Relaxed surfaces of Al3NiCu2 (P-3m1)

Miller indices refer to the conventional cell with roughly a = 4.1 Å, c = 5.1 Å. A slab's termination, or an adsorbate's site, needn't be the most stable one. Unless it was free, the lattice is the bulk crystal's, which may come from another functional.

A (01-12) slab (15 Al, 10 Cu and 5 Ni atoms), relaxed in RPBE:
30
Lattice="4.2081 0 0 0 8.926 0 0 0 22.6186" pbc="T T F"
Al 0 3.051 6.94
Cu 2.104 1.532 7.017
Al 0 5.934 6.998
Cu 2.104 7.426 6.967
Al 0 8.904 7.039
Ni 2.104 4.458 7.237
Al 2.104 6.019 9.125
Al 2.104 8.897 9.147
Cu 0 1.448 9.208
Al 2.104 2.962 9.185
Cu 0 4.505 9.163
Ni 0 7.455 9.291
Al 0 0.028 11.323
Ni 2.104 1.489 11.309
Al 0 2.95 11.296
Cu 2.104 4.437 11.335
Al 0 5.952 11.309
Cu 2.104 7.467 11.284
Ni 0 4.449 13.328
Al 2.104 0.016 13.434
Cu 0 1.53 13.411
Al 2.104 3.006 13.472
Al 2.104 5.885 13.494
Cu 0 7.399 13.456
Ni 2.104 7.446 15.381
Cu 2.104 1.445 15.602
Al 0 3 15.58
Al 0 5.97 15.621
Cu 2.104 4.477 15.652
Al 0 8.852 15.679

A (01-12) slab with O added as an adsorbate (30 Al, 20 Cu, 10 Ni and 1 O atoms), relaxed in RPBE with the first 36 atoms held:
61
Lattice="8.4163 0 0 0 8.926 0 0 0 22.6186" pbc="T T F"
Al 0 3.051 5.69
Al 4.208 3.051 5.69
Al 0 5.934 5.748
Al 4.208 5.934 5.748
Cu 2.104 7.426 5.717
Cu 6.312 7.426 5.717
Cu 2.104 1.532 5.767
Cu 6.312 1.532 5.767
Al 0 8.904 5.789
Al 4.208 8.904 5.789
Ni 2.104 4.458 5.987
Ni 6.312 4.458 5.987
Al 2.104 2.962 7.935
Al 6.312 2.962 7.935
Cu 0 4.505 7.913
Cu 4.208 4.505 7.913
Al 2.104 6.019 7.875
Al 6.312 6.019 7.875
Al 2.104 8.897 7.897
Al 6.312 8.897 7.897
Cu 0 1.448 7.958
Cu 4.208 1.448 7.958
Ni 0 7.455 8.041
Ni 4.208 7.455 8.041
Al 0 2.95 10.046
Al 4.208 2.95 10.046
Cu 2.104 7.467 10.034
Cu 6.312 7.467 10.034
Al 0 0.028 10.073
Al 4.208 0.028 10.073
Ni 2.104 1.489 10.059
Ni 6.312 1.489 10.059
Cu 2.104 4.437 10.085
Cu 6.312 4.437 10.085
Al 0 5.952 10.059
Al 4.208 5.952 10.059
Ni 4.205 4.452 12.037
Al 2.087 0.009 12.143
Cu 4.192 1.529 12.14
Ni 8.381 4.447 12.08
Al 6.326 0.019 12.176
Cu 0.009 1.563 12.171
Al 6.296 3.001 12.21
Al 6.3 5.903 12.226
Cu 0.003 7.362 12.228
Cu 4.199 7.404 12.174
Al 2.098 3.039 12.264
Al 2.097 5.871 12.28
Ni 2.09 7.497 14.099
Ni 6.316 7.459 14.118
Cu 2.08 1.383 14.285
Cu 6.317 1.445 14.33
Al 4.173 2.934 14.329
Cu 6.136 4.475 14.264
Al 8.405 3.006 14.368
Al 8.391 5.998 14.445
Al 4.209 6.064 14.387
Al 4.209 8.87 14.393
Cu 2.271 4.551 14.51
Al 8.403 8.85 14.473
O 0.275 4.474 15.382

A (01-12) slab with O added as an adsorbate (30 Al, 20 Cu, 10 Ni and 1 O atoms), relaxed in RPBE with the first 36 atoms held:
61
Lattice="8.4163 0 0 0 8.926 0 0 0 22.6186" pbc="T T F"
Al 0 3.051 5.69
Al 4.208 3.051 5.69
Al 0 5.934 5.748
Al 4.208 5.934 5.748
Cu 2.104 7.426 5.717
Cu 6.312 7.426 5.717
Cu 2.104 1.532 5.767
Cu 6.312 1.532 5.767
Al 0 8.904 5.789
Al 4.208 8.904 5.789
Ni 2.104 4.458 5.987
Ni 6.312 4.458 5.987
Al 2.104 2.962 7.935
Al 6.312 2.962 7.935
Cu 0 4.505 7.913
Cu 4.208 4.505 7.913
Al 2.104 6.019 7.875
Al 6.312 6.019 7.875
Al 2.104 8.897 7.897
Al 6.312 8.897 7.897
Cu 0 1.448 7.958
Cu 4.208 1.448 7.958
Ni 0 7.455 8.041
Ni 4.208 7.455 8.041
Al 0 2.95 10.046
Al 4.208 2.95 10.046
Cu 2.104 7.467 10.034
Cu 6.312 7.467 10.034
Al 0 0.028 10.073
Al 4.208 0.028 10.073
Ni 2.104 1.489 10.059
Ni 6.312 1.489 10.059
Cu 2.104 4.437 10.085
Cu 6.312 4.437 10.085
Al 0 5.952 10.059
Al 4.208 5.952 10.059
Cu 4.199 1.522 12.15
Cu 8.398 1.55 12.137
Ni 0.002 4.412 12.096
Ni 4.208 4.463 12.051
Al 2.083 0.02 12.193
Al 6.32 0.016 12.18
Al 2.106 3 12.241
Al 6.297 3.007 12.237
Al 2.091 5.905 12.189
Al 6.326 5.897 12.22
Cu 4.209 7.409 12.181
Cu 8.413 7.415 12.235
Ni 2.08 7.413 14.103
Ni 6.323 7.445 14.121
Cu 2.278 1.393 14.35
Cu 6.098 1.418 14.271
Al 4.184 3.091 14.322
Cu 2.082 4.566 14.329
Al 4.208 5.961 14.33
Al 8.407 3.041 14.388
Cu 6.317 4.522 14.376
Al 8.405 5.991 14.437
Al 4.194 8.741 14.476
Al 8.401 8.839 14.515
O 0.195 1.513 15.325

A (01-12) slab with O added as an adsorbate (30 Al, 20 Cu, 10 Ni and 1 O atoms), relaxed in RPBE with the first 36 atoms held:
61
Lattice="8.4163 0 0 0 8.926 0 0 0 22.6186" pbc="T T F"
Al 0 3.051 5.69
Al 4.208 3.051 5.69
Al 0 5.934 5.748
Al 4.208 5.934 5.748
Cu 2.104 7.426 5.717
Cu 6.312 7.426 5.717
Cu 2.104 1.532 5.767
Cu 6.312 1.532 5.767
Al 0 8.904 5.789
Al 4.208 8.904 5.789
Ni 2.104 4.458 5.987
Ni 6.312 4.458 5.987
Al 2.104 2.962 7.935
Al 6.312 2.962 7.935
Cu 0 4.505 7.913
Cu 4.208 4.505 7.913
Al 2.104 6.019 7.875
Al 6.312 6.019 7.875
Al 2.104 8.897 7.897
Al 6.312 8.897 7.897
Cu 0 1.448 7.958
Cu 4.208 1.448 7.958
Ni 0 7.455 8.041
Ni 4.208 7.455 8.041
Al 0 2.95 10.046
Al 4.208 2.95 10.046
Cu 2.104 7.467 10.034
Cu 6.312 7.467 10.034
Al 0 0.028 10.073
Al 4.208 0.028 10.073
Ni 2.104 1.489 10.059
Ni 6.312 1.489 10.059
Cu 2.104 4.437 10.085
Cu 6.312 4.437 10.085
Al 0 5.952 10.059
Al 4.208 5.952 10.059
Cu 4.208 1.522 12.146
Cu 0 1.551 12.136
Ni 0 4.418 12.099
Ni 4.208 4.458 12.051
Al 2.087 0.018 12.189
Al 6.329 0.018 12.189
Al 2.111 3.003 12.24
Al 6.305 3.003 12.24
Al 2.094 5.9 12.202
Al 6.322 5.9 12.202
Cu 0 7.408 12.233
Cu 4.208 7.412 12.181
Ni 2.088 7.422 14.11
Ni 6.328 7.422 14.11
Cu 2.29 1.408 14.31
Cu 6.127 1.408 14.31
Al 4.208 3.086 14.323
Al 4.208 5.961 14.33
Al 0 3.047 14.388
Cu 2.091 4.546 14.351
Cu 6.325 4.546 14.351
Al 0 5.992 14.442
Al 4.208 8.746 14.477
Al 0 8.836 14.511
O 0 1.515 15.332

A (11-20) slab (15 Al, 10 Cu and 5 Ni atoms), relaxed in RPBE:
30
Lattice="5.1525 0 0 0 7.2887 0 0 0 22.5563" pbc="T T F"
Al 0 3.644 6.949
Cu 0.841 1.186 6.983
Al 3.395 1.25 6.996
Al 1.758 6.038 6.996
Cu 4.312 6.103 6.983
Ni 2.576 3.644 7.205
Al 0 0 9.113
Al 1.718 2.4 9.138
Al 3.435 4.889 9.138
Ni 2.576 0 9.226
Cu 4.26 2.442 9.173
Cu 0.893 4.847 9.173
Cu 0.861 1.192 11.278
Al 3.399 1.228 11.278
Al 0 3.644 11.278
Ni 2.576 3.644 11.278
Al 1.753 6.06 11.278
Cu 4.292 6.096 11.278
Ni 2.576 0 13.33
Al 0 0 13.443
Al 1.718 2.4 13.418
Cu 4.26 2.442 13.384
Cu 0.893 4.847 13.384
Al 3.435 4.889 13.418
Ni 2.576 3.644 15.351
Cu 0.841 1.186 15.573
Al 3.395 1.25 15.56
Al 0 3.644 15.607
Al 1.758 6.038 15.56
Cu 4.312 6.103 15.573

A (11-20) slab with O added as an adsorbate (30 Al, 20 Cu, 10 Ni and 1 O atoms), relaxed in RPBE with the first 36 atoms held:
61
Lattice="5.1525 7.2887 0 -5.1525 7.2887 0 0 0 22.5563" pbc="T T F"
Al 0 3.644 5.699
Al -3.395 6.038 5.746
Al 1.758 6.038 5.746
Cu -0.841 6.103 5.733
Cu 4.312 6.103 5.733
Cu -4.312 8.475 5.733
Al -1.758 8.539 5.746
Cu 0.841 8.475 5.733
Al 3.395 8.539 5.746
Al 0 10.933 5.699
Ni -2.576 3.644 5.955
Ni 2.576 3.644 5.955
Al 0 0 7.863
Cu -0.893 2.442 7.923
Cu 0.893 4.847 7.923
Al -1.718 4.889 7.888
Al 3.435 4.889 7.888
Al 0 7.289 7.863
Al -3.435 9.689 7.888
Cu -0.893 9.73 7.923
Al 1.718 9.689 7.888
Cu 0.893 12.136 7.923
Ni -2.576 7.289 7.976
Ni 2.576 7.289 7.976
Ni -2.576 3.644 10.028
Al 0 3.644 10.028
Ni 2.576 3.644 10.028
Al -3.399 6.06 10.028
Cu -0.861 6.096 10.028
Al 1.753 6.06 10.028
Cu 4.292 6.096 10.028
Cu -4.292 8.481 10.028
Al -1.753 8.517 10.028
Cu 0.861 8.481 10.028
Al 3.399 8.517 10.028
Al 0 10.933 10.028
Al -1.713 4.895 12.146
Ni -2.582 7.307 12.061
Ni 2.585 7.291 12.055
Cu -0.939 9.757 12.099
Cu 0.898 12.114 12.126
Cu -0.945 2.421 12.152
Al 1.676 2.42 12.172
Cu 0.894 4.896 12.16
Al 3.434 4.905 12.175
Al 0.001 7.323 12.224
Al 5.148 7.285 12.192
Al 1.67 9.66 12.234
Ni -2.557 3.693 14.081
Ni 2.557 3.66 14.092
Cu 0.803 1.189 14.313
Al -3.376 6.067 14.316
Cu -0.856 6.085 14.288
Al -1.815 8.537 14.302
Cu -0.721 13.312 14.27
Al -0.013 3.646 14.391
Al 1.763 6.004 14.387
Al 3.372 8.575 14.371
Al -0.012 10.904 14.371
Cu 0.642 8.474 14.485
O 2.371 7.421 15.338

A (11-20) slab with O added as an adsorbate (30 Al, 20 Cu, 10 Ni and 1 O atoms), relaxed in RPBE with the first 36 atoms held:
61
Lattice="5.1525 7.2887 0 -5.1525 7.2887 0 0 0 22.5563" pbc="T T F"
Al 0 3.644 5.699
Al -3.395 6.038 5.746
Al 1.758 6.038 5.746
Cu -0.841 6.103 5.733
Cu 4.312 6.103 5.733
Cu -4.312 8.475 5.733
Al -1.758 8.539 5.746
Cu 0.841 8.475 5.733
Al 3.395 8.539 5.746
Al 0 10.933 5.699
Ni -2.576 3.644 5.955
Ni 2.576 3.644 5.955
Al 0 0 7.863
Cu -0.893 2.442 7.923
Cu 0.893 4.847 7.923
Al -1.718 4.889 7.888
Al 3.435 4.889 7.888
Al 0 7.289 7.863
Al -3.435 9.689 7.888
Cu -0.893 9.73 7.923
Al 1.718 9.689 7.888
Cu 0.893 12.136 7.923
Ni -2.576 7.289 7.976
Ni 2.576 7.289 7.976
Ni -2.576 3.644 10.028
Al 0 3.644 10.028
Ni 2.576 3.644 10.028
Al -3.399 6.06 10.028
Cu -0.861 6.096 10.028
Al 1.753 6.06 10.028
Cu 4.292 6.096 10.028
Cu -4.292 8.481 10.028
Al -1.753 8.517 10.028
Cu 0.861 8.481 10.028
Al 3.399 8.517 10.028
Al 0 10.933 10.028
Ni 2.562 7.286 12.041
Cu -0.864 2.414 12.113
Al -1.688 4.878 12.146
Cu 0.922 4.857 12.11
Ni -2.606 7.255 12.112
Al -3.41 9.689 12.134
Cu 0.934 12.105 12.142
Al 3.465 4.912 12.225
Al -0.009 7.302 12.208
Al 1.735 9.674 12.17
Cu -0.866 9.762 12.164
Al -0.018 14.54 12.234
Ni -2.452 3.603 14.025
Ni 2.543 3.607 14.074
Cu 0.872 1.241 14.257
Al 0.024 3.67 14.349
Al 1.721 6.039 14.311
Cu -0.864 6.106 14.319
Cu 0.838 8.493 14.313
Al 3.397 8.559 14.337
Al -3.383 6.018 14.402
Al -1.75 8.549 14.36
Al -0.019 10.924 14.449
Cu 4.182 6.242 14.481
O 0.548 12.376 15.373

A (11-20) slab with O added as an adsorbate (30 Al, 20 Cu, 10 Ni and 1 O atoms), relaxed in RPBE with the first 36 atoms held:
61
Lattice="5.1525 7.2887 0 -5.1525 7.2887 0 0 0 22.5563" pbc="T T F"
Al 0 3.644 5.699
Al -3.395 6.038 5.746
Al 1.758 6.038 5.746
Cu -0.841 6.103 5.733
Cu 4.312 6.103 5.733
Cu -4.312 8.475 5.733
Al -1.758 8.539 5.746
Cu 0.841 8.475 5.733
Al 3.395 8.539 5.746
Al 0 10.933 5.699
Ni -2.576 3.644 5.955
Ni 2.576 3.644 5.955
Al 0 0 7.863
Cu -0.893 2.442 7.923
Cu 0.893 4.847 7.923
Al -1.718 4.889 7.888
Al 3.435 4.889 7.888
Al 0 7.289 7.863
Al -3.435 9.689 7.888
Cu -0.893 9.73 7.923
Al 1.718 9.689 7.888
Cu 0.893 12.136 7.923
Ni -2.576 7.289 7.976
Ni 2.576 7.289 7.976
Ni -2.576 3.644 10.028
Al 0 3.644 10.028
Ni 2.576 3.644 10.028
Al -3.399 6.06 10.028
Cu -0.861 6.096 10.028
Al 1.753 6.06 10.028
Cu 4.292 6.096 10.028
Cu -4.292 8.481 10.028
Al -1.753 8.517 10.028
Cu 0.861 8.481 10.028
Al 3.399 8.517 10.028
Al 0 10.933 10.028
Cu -0.856 2.417 12.134
Ni -2.563 7.272 12.062
Ni 2.588 7.318 12.1
Cu -0.878 9.743 12.115
Cu 0.873 4.827 12.169
Al -1.72 4.864 12.184
Al 3.425 4.897 12.188
Al 0.006 7.285 12.156
Al -3.416 9.685 12.163
Al 1.739 9.701 12.171
Cu 0.892 12.119 12.158
Al 0.013 14.558 12.195
Ni -2.578 10.915 14.112
Ni 2.487 10.963 14.141
Cu -4.173 8.397 14.227
Al -3.368 6.029 14.341
Cu -0.805 6.134 14.262
Cu 0.853 8.434 14.255
Al -1.704 8.548 14.324
Cu -0.816 13.366 14.345
Al 1.776 6.023 14.369
Al 3.419 8.479 14.39
Al -0.015 10.901 14.368
Al 0.069 3.662 14.458
O -1.173 2.654 15.308
